Relaxed crystal structures

Ni7Sn (P-6m2), relaxed in r2SCAN:
{"group": "P-6m2", "cell": {"a": 5.091, "c": 4.145}, "sites": [["Ni", "1a", 0, 0, 0], ["Ni", "3j", 0.5089, 0.4911, 0], ["Ni", "3k", 0.8346, 0.1654, 0.5], ["Sn", "1d", "1/3", "2/3", 0.5]]}

FeIr4 (I4/m), relaxed in r2SCAN:
{"group": "I4/m", "cell": {"a": 6.015, "c": 3.831}, "sites": [["Fe", "2a", 0, 0, 0], ["Ir", "8h", 0.1999, 0.3973, 0]]}

Fe5Si (P-3m1), relaxed in r2SCAN:
{"group": "P-3m1", "cell": {"a": 4.006, "c": 4.949}, "sites": [["Fe", "1a", 0, 0, 0], ["Fe", "2d", "1/3", "2/3", 0.1762], ["Fe", "2d", "1/3", "2/3", 0.6751], ["Si", "1b", 0, 0, 0.5]]}

Mn2Ir (Cmcm), relaxed in r2SCAN:
{"group": "Cmcm", "cell": {"a": 3.748, "b": 11.653, "c": 3.797}, "sites": [["Mn", "4c", 0, 0.0782, 0.25], ["Mn", "4c", 0, 0.7531, 0.25], ["Ir", "4c", 0, 0.4144, 0.25]]}
